Relaxed structures from a DFT study of Cu(CF3C(O)CC(CF3)O)(cod) adsorbed on Cu(111)

They can include metastable forms and reference structures, such as a clean host or a free molecule. Learned potentials proposed many of the starting structures, and made any amorphous part.

A slab (C13Cu101F6H12O2), relaxed in rev-vdW-DF2 with the first 50 atoms held:
134
Lattice="12.7551 0 0 -6.3776 11.0463 0 0 0 25" pbc="T T F"
Cu 1.275 0.736 6
Cu 3.826 0.736 6
Cu 6.378 0.736 6
Cu 8.929 0.736 6
Cu 11.48 0.736 6
Cu 0 2.946 6
Cu 2.551 2.946 6
Cu 5.102 2.946 6
Cu 7.653 2.946 6
Cu 10.204 2.946 6
Cu -1.276 5.155 6
Cu 1.275 5.155 6
Cu 3.826 5.155 6
Cu 6.378 5.155 6
Cu 8.929 5.155 6
Cu -2.551 7.364 6
Cu 0 7.364 6
Cu 2.551 7.364 6
Cu 5.102 7.364 6
Cu 7.653 7.364 6
Cu -3.827 9.573 6
Cu -1.276 9.573 6
Cu 1.275 9.573 6
Cu 3.826 9.573 6
Cu 6.378 9.573 6
Cu 0 0 8.083
Cu 2.551 0 8.083
Cu 5.102 0 8.083
Cu 7.653 0 8.083
Cu 10.204 0 8.083
Cu -1.276 2.209 8.083
Cu 1.276 2.209 8.083
Cu 3.826 2.209 8.083
Cu 6.378 2.209 8.083
Cu 8.929 2.209 8.083
Cu -2.551 4.418 8.083
Cu 0 4.418 8.083
Cu 2.551 4.418 8.083
Cu 5.102 4.418 8.083
Cu 7.653 4.418 8.083
Cu -3.827 6.628 8.083
Cu -1.276 6.628 8.083
Cu 1.275 6.628 8.083
Cu 3.826 6.628 8.083
Cu 6.378 6.628 8.083
Cu -5.102 8.837 8.083
Cu -2.551 8.837 8.083
Cu 0 8.837 8.083
Cu 2.551 8.837 8.083
Cu 5.102 8.837 8.083
Cu 2.541 1.476 10.145
Cu 5.095 1.476 10.143
Cu 1.273 3.677 10.142
Cu 3.835 3.689 10.136
Cu 6.383 3.686 10.143
Cu -2.557 5.892 10.144
Cu 0.002 5.888 10.138
Cu 2.564 5.892 10.125
Cu 5.109 5.899 10.148
Cu -1.282 8.101 10.147
Cu 1.271 8.095 10.115
Cu 3.837 8.113 10.123
Cu -5.111 10.312 10.145
Cu -2.562 10.312 10.149
Cu -0.03 1.481 10.197
Cu 7.66 1.463 10.172
Cu 10.186 1.466 10.22
Cu -1.275 3.672 10.175
Cu 8.959 3.665 10.188
Cu 7.654 5.892 10.151
Cu -3.834 8.103 10.154
Cu 6.371 8.113 10.151
Cu -0.003 10.302 10.151
Cu 2.544 10.32 10.168
Cu 5.089 10.348 10.205
Cu 1.286 0.721 12.189
Cu 3.81 0.731 12.219
Cu 6.309 0.718 12.191
Cu 0.091 3.03 12.213
Cu 2.61 2.952 12.18
Cu 5.108 2.951 12.212
Cu 7.626 2.963 12.185
Cu -1.282 5.207 12.189
Cu 1.307 5.205 12.167
Cu 3.842 5.16 12.206
Cu 6.377 5.166 12.22
Cu 8.927 5.164 12.215
Cu 2.554 7.343 12.157
Cu -2.57 7.374 12.218
Cu -0.017 7.364 12.196
Cu 5.098 7.367 12.209
Cu 7.638 7.372 12.219
Cu 1.227 9.511 12.21
Cu 3.82 9.539 12.227
Cu -3.844 9.572 12.223
Cu -1.308 9.565 12.21
Cu 6.368 9.591 12.221
Cu 8.827 0.642 12.281
Cu 10.25 2.973 12.323
Cu 11.421 0.749 12.397
C 10.866 1.935 14.073
O 0.287 2.901 14.203
Cu 2.554 8.711 14.17
O 8.641 1.086 14.259
C 9.604 1.803 14.687
C -0.696 2.3 14.736
H 5.041 8.094 14.847
H 0.782 6.745 14.887
H 0.051 8.974 15.009
H 3.901 6.058 15.247
F 8.119 3.502 15.431
H 4.293 10.227 15.496
C 1.29 7.39 15.614
C 4.202 8.129 15.554
C 0.884 8.694 15.667
C 9.154 2.728 15.847
C 3.783 9.369 15.949
F 0.66 0.86 16.038
C -0.327 1.786 16.146
C 3.744 6.79 16.06
H 1.188 10.74 16.116
F 10.119 3.563 16.291
C 2.269 6.705 16.533
H 1.999 5.639 16.589
C 1.341 9.77 16.613
F 11.402 1.189 16.805
F 8.708 2.009 16.909
F 0.133 2.785 16.93
H 4.406 6.463 16.884
C 2.818 9.671 17.069
H 0.686 9.778 17.504
H 3.095 10.638 17.511
H 2.172 7.106 17.551
H 2.925 8.923 17.865

A slab (C13Cu101F6H12O2), relaxed in rev-vdW-DF2 with the first 50 atoms held:
134
Lattice="12.7551 0 0 -6.3776 11.0463 0 0 0 25" pbc="T T F"
Cu 1.275 0.736 6
Cu 3.826 0.736 6
Cu 6.378 0.736 6
Cu 8.929 0.736 6
Cu 11.48 0.736 6
Cu 0 2.946 6
Cu 2.551 2.946 6
Cu 5.102 2.946 6
Cu 7.653 2.946 6
Cu 10.204 2.946 6
Cu -1.276 5.155 6
Cu 1.275 5.155 6
Cu 3.826 5.155 6
Cu 6.378 5.155 6
Cu 8.929 5.155 6
Cu -2.551 7.364 6
Cu 0 7.364 6
Cu 2.551 7.364 6
Cu 5.102 7.364 6
Cu 7.653 7.364 6
Cu -3.827 9.573 6
Cu -1.276 9.573 6
Cu 1.275 9.573 6
Cu 3.826 9.573 6
Cu 6.378 9.573 6
Cu 0 0 8.083
Cu 2.551 0 8.083
Cu 5.102 0 8.083
Cu 7.653 0 8.083
Cu 10.204 0 8.083
Cu -1.276 2.209 8.083
Cu 1.276 2.209 8.083
Cu 3.826 2.209 8.083
Cu 6.378 2.209 8.083
Cu 8.929 2.209 8.083
Cu -2.551 4.418 8.083
Cu 0 4.418 8.083
Cu 2.551 4.418 8.083
Cu 5.102 4.418 8.083
Cu 7.653 4.418 8.083
Cu -3.827 6.628 8.083
Cu -1.276 6.628 8.083
Cu 1.275 6.628 8.083
Cu 3.826 6.628 8.083
Cu 6.378 6.628 8.083
Cu -5.102 8.837 8.083
Cu -2.551 8.837 8.083
Cu 0 8.837 8.083
Cu 2.551 8.837 8.083
Cu 5.102 8.837 8.083
Cu 2.539 1.476 10.141
Cu 5.09 1.481 10.134
Cu 7.652 1.471 10.145
Cu -1.278 3.681 10.146
Cu 1.267 3.682 10.148
Cu 3.814 3.692 10.146
Cu 6.358 3.687 10.128
Cu 8.92 3.681 10.142
Cu -2.553 5.892 10.149
Cu 2.55 5.901 10.148
Cu 5.088 5.907 10.127
Cu 7.652 5.886 10.115
Cu -3.821 8.098 10.141
Cu -1.266 8.104 10.145
Cu 1.285 8.103 10.145
Cu -2.545 10.317 10.14
Cu 0.009 10.315 10.144
Cu -0.038 1.457 10.19
Cu 10.193 1.463 10.18
Cu 0 5.892 10.151
Cu 3.841 8.132 10.213
Cu 6.374 8.113 10.17
Cu -5.112 10.302 10.17
Cu 2.579 10.318 10.199
Cu 5.117 10.305 10.217
Cu 3.808 0.747 12.21
Cu 6.305 0.746 12.18
Cu 1.292 0.759 12.184
Cu 8.822 0.82 12.223
Cu -0.014 2.956 12.212
Cu 2.539 2.958 12.215
Cu 5.076 2.953 12.203
Cu 7.608 2.997 12.176
Cu 10.192 2.999 12.197
Cu 6.36 5.14 12.166
Cu -1.271 5.165 12.218
Cu 1.275 5.16 12.215
Cu 3.812 5.157 12.206
Cu 8.927 5.159 12.205
Cu 7.71 7.32 12.18
Cu -2.52 7.359 12.205
Cu 0.01 7.359 12.217
Cu 2.557 7.373 12.22
Cu -3.759 9.562 12.183
Cu -1.264 9.57 12.214
Cu 1.256 9.552 12.182
Cu 11.414 0.764 12.321
Cu 5.122 7.321 12.262
Cu 6.474 9.487 12.281
Cu 3.884 9.57 12.381
C 4.424 10.748 14.057
O 8.595 0.596 14.211
Cu 6.564 6.529 14.178
O 6.68 9.98 14.252
C 5.682 10.647 14.682
C 3.213 11.042 14.72
H 8.751 4.941 14.78
H 4.311 5.389 14.899
H -3.75 7.269 14.968
H 5.853 3.618 15.197
F 0.692 1.351 15.492
C 8.15 5.443 15.55
C 5.147 5.574 15.586
C 8.279 6.798 15.643
H 4.62 7.611 15.621
C 12.447 0.515 15.872
F 1.901 9.478 15.922
C 5.884 4.342 16.03
C 5.313 6.862 16.02
C 2.856 10.428 16.093
H 7.605 8.72 16.203
F 11.432 1.289 16.322
H 7.839 3.55 16.471
C 7.361 4.542 16.464
C 7.649 7.717 16.651
F 3.903 9.822 16.713
F 8.741 0.31 16.939
H 5.33 3.862 16.859
F -6.223 10.841 16.924
C 6.231 7.316 17.129
H 7.407 4.919 17.494
H -4.442 7.808 17.531
H 5.781 8.195 17.611
H 6.292 6.535 17.899

A slab (C13Cu101F6H12O2), relaxed in rev-vdW-DF2 with the first 50 atoms held:
134
Lattice="12.7551 0 0 -6.3776 11.0463 0 0 0 25" pbc="T T F"
Cu 1.275 0.736 6
Cu 3.826 0.736 6
Cu 6.378 0.736 6
Cu 8.929 0.736 6
Cu 11.48 0.736 6
Cu 0 2.946 6
Cu 2.551 2.946 6
Cu 5.102 2.946 6
Cu 7.653 2.946 6
Cu 10.204 2.946 6
Cu -1.276 5.155 6
Cu 1.275 5.155 6
Cu 3.826 5.155 6
Cu 6.378 5.155 6
Cu 8.929 5.155 6
Cu -2.551 7.364 6
Cu 0 7.364 6
Cu 2.551 7.364 6
Cu 5.102 7.364 6
Cu 7.653 7.364 6
Cu -3.827 9.573 6
Cu -1.276 9.573 6
Cu 1.275 9.573 6
Cu 3.826 9.573 6
Cu 6.378 9.573 6
Cu 0 0 8.083
Cu 2.551 0 8.083
Cu 5.102 0 8.083
Cu 7.653 0 8.083
Cu 10.204 0 8.083
Cu -1.276 2.209 8.083
Cu 1.276 2.209 8.083
Cu 3.826 2.209 8.083
Cu 6.378 2.209 8.083
Cu 8.929 2.209 8.083
Cu -2.551 4.418 8.083
Cu 0 4.418 8.083
Cu 2.551 4.418 8.083
Cu 5.102 4.418 8.083
Cu 7.653 4.418 8.083
Cu -3.827 6.628 8.083
Cu -1.276 6.628 8.083
Cu 1.275 6.628 8.083
Cu 3.826 6.628 8.083
Cu 6.378 6.628 8.083
Cu -5.102 8.837 8.083
Cu -2.551 8.837 8.083
Cu 0 8.837 8.083
Cu 2.551 8.837 8.083
Cu 5.102 8.837 8.083
Cu 0.001 1.477 10.143
Cu 5.095 1.485 10.149
Cu 10.204 1.477 10.146
Cu 6.372 3.69 10.148
Cu 8.925 3.688 10.149
Cu 7.639 5.892 10.145
Cu -1.285 8.098 10.136
Cu 1.265 8.106 10.134
Cu 3.832 8.107 10.133
Cu 6.377 8.098 10.14
Cu -5.102 10.304 10.136
Cu -2.556 10.303 10.137
Cu -0.006 10.318 10.144
Cu 2.551 10.322 10.144
Cu 5.108 10.316 10.145
Cu 2.548 1.483 10.153
Cu 7.65 1.48 10.15
Cu -1.278 3.697 10.156
Cu 1.282 3.692 10.197
Cu 3.81 3.7 10.19
Cu -2.549 5.893 10.155
Cu 0.023 5.875 10.181
Cu 2.534 5.885 10.172
Cu 5.062 5.881 10.19
Cu -3.816 8.084 10.16
Cu 2.556 7.442 12.138
Cu 1.248 0.695 12.188
Cu 3.849 0.687 12.184
Cu 6.378 0.75 12.217
Cu 11.466 0.739 12.214
Cu 8.922 0.757 12.215
Cu -0.041 2.926 12.192
Cu 2.562 2.863 12.22
Cu 5.121 2.956 12.201
Cu 7.646 2.961 12.219
Cu 10.186 2.951 12.201
Cu 6.347 5.167 12.223
Cu 8.904 5.165 12.195
Cu -0.003 7.407 12.177
Cu 5.112 7.391 12.201
Cu 7.649 7.366 12.204
Cu -3.833 9.563 12.192
Cu -1.272 9.574 12.202
Cu 1.272 9.615 12.197
Cu 3.829 9.605 12.194
Cu 6.375 9.57 12.21
Cu -1.285 5.16 12.254
Cu -2.532 7.355 12.27
Cu 1.24 5.164 12.371
Cu 3.759 5.231 12.359
C 2.305 5.24 14.126
O 2.747 2.886 14.169
Cu -0.962 6.645 14.318
H -3.03 8.602 14.551
C 2.568 4.017 14.749
H -2.065 4.255 14.72
H 8.681 5.513 14.662
C 2.126 6.475 14.842
O 1.11 7.213 14.809
F 3.764 8.216 15.038
H -0.86 9.116 15.336
C -2.144 5.091 15.427
C -2.662 8.035 15.415
C 9.223 5.63 15.62
C 3.293 7.106 15.669
F 4.337 6.268 15.841
H 8.09 7.45 15.839
C -1.413 8.328 15.864
H -0.135 4.793 15.962
C -3.645 7.107 16.075
C -1.029 5.389 16.164
C 2.551 3.808 16.276
H 8.681 4.987 16.339
F 1.682 2.823 16.608
F 3.771 3.448 16.731
F 2.869 7.505 16.889
F 2.165 4.911 16.979
H 0.321 7.968 17.025
C -0.758 7.786 17.106
H -3.538 7.175 17.167
C -0.998 6.277 17.385
H -1.935 6.144 17.945
H -0.191 5.926 18.044
H -1.104 8.366 17.981

A slab (C13Cu101F6H12O2), relaxed in rev-vdW-DF2 with the first 50 atoms held:
134
Lattice="12.7551 0 0 -6.3776 11.0463 0 0 0 25" pbc="T T F"
Cu 1.275 0.736 6
Cu 3.826 0.736 6
Cu 6.378 0.736 6
Cu 8.929 0.736 6
Cu 11.48 0.736 6
Cu 0 2.946 6
Cu 2.551 2.946 6
Cu 5.102 2.946 6
Cu 7.653 2.946 6
Cu 10.204 2.946 6
Cu -1.276 5.155 6
Cu 1.275 5.155 6
Cu 3.826 5.155 6
Cu 6.378 5.155 6
Cu 8.929 5.155 6
Cu -2.551 7.364 6
Cu 0 7.364 6
Cu 2.551 7.364 6
Cu 5.102 7.364 6
Cu 7.653 7.364 6
Cu -3.827 9.573 6
Cu -1.276 9.573 6
Cu 1.275 9.573 6
Cu 3.826 9.573 6
Cu 6.378 9.573 6
Cu 0 0 8.083
Cu 2.551 0 8.083
Cu 5.102 0 8.083
Cu 7.653 0 8.083
Cu 10.204 0 8.083
Cu -1.276 2.209 8.083
Cu 1.276 2.209 8.083
Cu 3.826 2.209 8.083
Cu 6.378 2.209 8.083
Cu 8.929 2.209 8.083
Cu -2.551 4.418 8.083
Cu 0 4.418 8.083
Cu 2.551 4.418 8.083
Cu 5.102 4.418 8.083
Cu 7.653 4.418 8.083
Cu -3.827 6.628 8.083
Cu -1.276 6.628 8.083
Cu 1.275 6.628 8.083
Cu 3.826 6.628 8.083
Cu 6.378 6.628 8.083
Cu -5.102 8.837 8.083
Cu -2.551 8.837 8.083
Cu 0 8.837 8.083
Cu 2.551 8.837 8.083
Cu 5.102 8.837 8.083
Cu 5.094 1.477 10.143
Cu 7.658 1.476 10.141
Cu 3.817 3.686 10.142
Cu 6.37 3.685 10.146
Cu 8.927 3.687 10.139
Cu -2.557 5.888 10.143
Cu -0.001 5.891 10.148
Cu 2.552 5.892 10.136
Cu 5.095 5.894 10.146
Cu -3.832 8.105 10.149
Cu -1.283 8.099 10.137
Cu 1.271 8.11 10.149
Cu 6.369 8.103 10.146
Cu -5.113 10.321 10.143
Cu -2.558 10.315 10.142
Cu -0.003 10.314 10.125
Cu -0.012 1.479 10.186
Cu 2.547 1.47 10.164
Cu 10.212 1.466 10.156
Cu -1.261 3.671 10.177
Cu 1.257 3.668 10.184
Cu 7.646 5.894 10.151
Cu 3.822 8.126 10.179
Cu 2.56 10.304 10.188
Cu 5.085 10.317 10.182
Cu 1.3 0.721 12.217
Cu 6.378 0.767 12.183
Cu 8.904 0.76 12.217
Cu 2.582 2.941 12.212
Cu 5.098 2.958 12.206
Cu 7.637 2.971 12.203
Cu 10.156 2.974 12.178
Cu -1.292 5.19 12.198
Cu 1.286 5.184 12.197
Cu 3.821 5.157 12.211
Cu 6.369 5.157 12.219
Cu 8.914 5.167 12.215
Cu 5.106 7.343 12.202
Cu -2.57 7.363 12.204
Cu -0.013 7.368 12.207
Cu 2.523 7.35 12.195
Cu 7.65 7.361 12.218
Cu -3.825 9.569 12.213
Cu -1.303 9.557 12.18
Cu 1.223 9.584 12.232
Cu 6.411 9.554 12.176
Cu 3.846 0.726 12.255
Cu 11.467 0.742 12.253
Cu 0.031 2.98 12.309
Cu 3.781 9.546 12.32
C 11.488 0.739 14.228
Cu -0.256 10.455 14.157
O -0.354 2.941 14.26
O 4.174 9.591 14.289
C -0.952 1.962 14.825
C 4.84 10.548 14.819
H 6.155 1.946 14.905
H -0.259 7.909 14.927
H 8.194 0.815 15.224
H -2.306 9.023 15.165
C 6.143 1.095 15.597
H 4.027 1.178 15.619
C -0.269 8.77 15.608
H 1.852 8.727 15.678
C 7.335 0.456 15.803
F 6.332 8.995 15.808
C -1.471 9.406 15.763
F 10.426 3.476 16.021
C 5.553 10.068 16.105
C 11.233 2.397 16.194
C 4.834 0.87 16.306
C 1.019 9.008 16.347
F 6.366 10.994 16.665
F 10.477 1.444 16.8
C -1.818 10.466 16.782
C 1.249 10.454 16.846
H -2.892 10.388 17.006
F -0.545 2.754 17.056
F 4.669 9.669 17.054
H 2.304 10.542 17.139
H 4.762 1.554 17.172
H 1.081 8.312 17.205
H -1.289 10.268 17.724
H 0.656 10.648 17.75

A slab (C13Cu101F6H12O2), relaxed in rev-vdW-DF2 with the first 50 atoms held:
134
Lattice="12.7551 0 0 -6.3776 11.0463 0 0 0 25" pbc="T T F"
Cu 1.275 0.736 6
Cu 3.826 0.736 6
Cu 6.378 0.736 6
Cu 8.929 0.736 6
Cu 11.48 0.736 6
Cu 0 2.946 6
Cu 2.551 2.946 6
Cu 5.102 2.946 6
Cu 7.653 2.946 6
Cu 10.204 2.946 6
Cu -1.276 5.155 6
Cu 1.275 5.155 6
Cu 3.826 5.155 6
Cu 6.378 5.155 6
Cu 8.929 5.155 6
Cu -2.551 7.364 6
Cu 0 7.364 6
Cu 2.551 7.364 6
Cu 5.102 7.364 6
Cu 7.653 7.364 6
Cu -3.827 9.573 6
Cu -1.276 9.573 6
Cu 1.275 9.573 6
Cu 3.826 9.573 6
Cu 6.378 9.573 6
Cu 0 0 8.083
Cu 2.551 0 8.083
Cu 5.102 0 8.083
Cu 7.653 0 8.083
Cu 10.204 0 8.083
Cu -1.276 2.209 8.083
Cu 1.276 2.209 8.083
Cu 3.826 2.209 8.083
Cu 6.378 2.209 8.083
Cu 8.929 2.209 8.083
Cu -2.551 4.418 8.083
Cu 0 4.418 8.083
Cu 2.551 4.418 8.083
Cu 5.102 4.418 8.083
Cu 7.653 4.418 8.083
Cu -3.827 6.628 8.083
Cu -1.276 6.628 8.083
Cu 1.275 6.628 8.083
Cu 3.826 6.628 8.083
Cu 6.378 6.628 8.083
Cu -5.102 8.837 8.083
Cu -2.551 8.837 8.083
Cu 0 8.837 8.083
Cu 2.551 8.837 8.083
Cu 5.102 8.837 8.083
Cu 2.546 1.473 10.148
Cu 5.106 1.467 10.139
Cu 7.655 1.459 10.147
Cu 10.202 1.466 10.144
Cu -1.29 3.688 10.141
Cu 1.27 3.691 10.143
Cu 3.835 3.684 10.12
Cu 6.383 3.675 10.13
Cu 8.92 3.675 10.137
Cu -2.565 5.898 10.144
Cu -0.011 5.899 10.149
Cu 2.544 5.899 10.133
Cu 5.106 5.899 10.126
Cu -1.283 8.107 10.148
Cu -0.005 10.307 10.149
Cu 0.002 1.474 10.156
Cu 7.646 5.904 10.165
Cu -3.857 8.115 10.207
Cu 1.274 8.104 10.153
Cu 3.834 8.1 10.152
Cu 6.386 8.107 10.212
Cu -5.111 10.324 10.201
Cu -2.583 10.296 10.183
Cu 2.557 10.305 10.152
Cu 5.137 10.288 10.197
Cu 6.382 0.734 12.216
Cu 8.925 0.727 12.223
Cu 11.45 0.747 12.189
Cu 3.86 0.768 12.193
Cu 1.291 0.873 12.21
Cu 5.098 2.939 12.194
Cu 7.651 2.923 12.201
Cu 10.194 2.936 12.214
Cu -0.035 3.014 12.184
Cu 2.568 3.012 12.17
Cu 6.339 5.094 12.192
Cu 8.939 5.099 12.186
Cu -1.288 5.171 12.217
Cu 1.261 5.183 12.208
Cu 3.796 5.158 12.166
Cu 5.061 7.335 12.24
Cu -2.533 7.358 12.185
Cu -0.004 7.378 12.221
Cu 2.535 7.372 12.212
Cu -1.282 9.579 12.216
Cu 1.275 9.576 12.219
Cu 3.836 9.568 12.221
Cu 7.618 7.239 12.293
Cu -3.841 9.645 12.327
Cu 6.404 9.54 12.389
C -5.056 9.654 14.069
O 1.052 0.975 14.199
Cu 5.036 5.768 14.18
O 8.08 7.304 14.272
C -4.546 8.499 14.697
C -5.359 10.867 14.727
H 4.371 3.171 14.839
H 3.155 7.469 14.9
H 6.633 3.789 14.972
H 2.087 5.386 15.245
F -2.337 8.09 15.466
C 4.631 3.931 15.587
C 5.941 4.31 15.646
C 3.647 6.772 15.591
H 5.345 8.009 15.57
C -3.536 8.583 15.869
F 11.819 0.259 15.99
C 4.912 7.097 15.996
C 2.78 5.639 16.067
H 7.485 5.675 16.13
C -6.02 10.915 16.123
F -3.318 9.84 16.317
C 3.52 4.351 16.514
H 2.777 3.54 16.553
C 6.588 5.261 16.616
F 6.719 9.722 16.77
F 0.972 0.761 16.929
H 2.139 5.993 16.896
F -3.939 7.833 16.926
C 5.696 6.43 17.1
H 3.907 4.47 17.535
H 6.953 4.696 17.495
H 6.354 7.183 17.558
H 5.012 6.092 17.889
